Relaxed crystal structures

NaAl5Ti2O12 (Pba2), relaxed in HSE06:
{"group": "Pba2", "cell": {"a": 9.053, "b": 15.304, "c": 5.862}, "sites": [["Na", "2a", 0, 0, 0.0037], ["Na", "2a", 0, 0, 0.4946], ["Al", "2b", 0, 0.5, 0.2638], ["Al", "2b", 0, 0.5, 0.737], ["Al", "4c", 0.1902, 0.3565, 0.0015], ["Al", "4c", 0.189, 0.356, 0.4981], ["Al", "4c", 0.005, 0.7992, 0.2511], ["Ti", "4c", 0.011, 0.8021, 0.7497], ["Ti", "4c", 0.2247, 0.6423, 0.0106], ["Al", "4c", 0.2288, 0.6453, 0.4978], ["O", "4c", 0.1015, 0.5525, -0.0003], ["O", "4c", 0.1028, 0.5549, 0.5005], ["O", "4c", 0.1114, 0.2497, 0.0038], ["O", "4c", 0.1175, 0.2468, 0.4955], ["O", "4c", 0.1124, 0.8545, 0.0042], ["O", "4c", 0.1131, 0.8542, 0.4955], ["O", "4c", 0.1353, 0.7064, 0.2519], ["O", "4c", 0.1384, 0.7063, 0.7461], ["O", "4c", 0.1405, 0.4087, 0.2493], ["O", "4c", 0.1412, 0.4072, 0.7503], ["O", "4c", 0.1375, 0.1083, 0.2508], ["O", "4c", 0.1395, 0.1064, 0.7474]]}
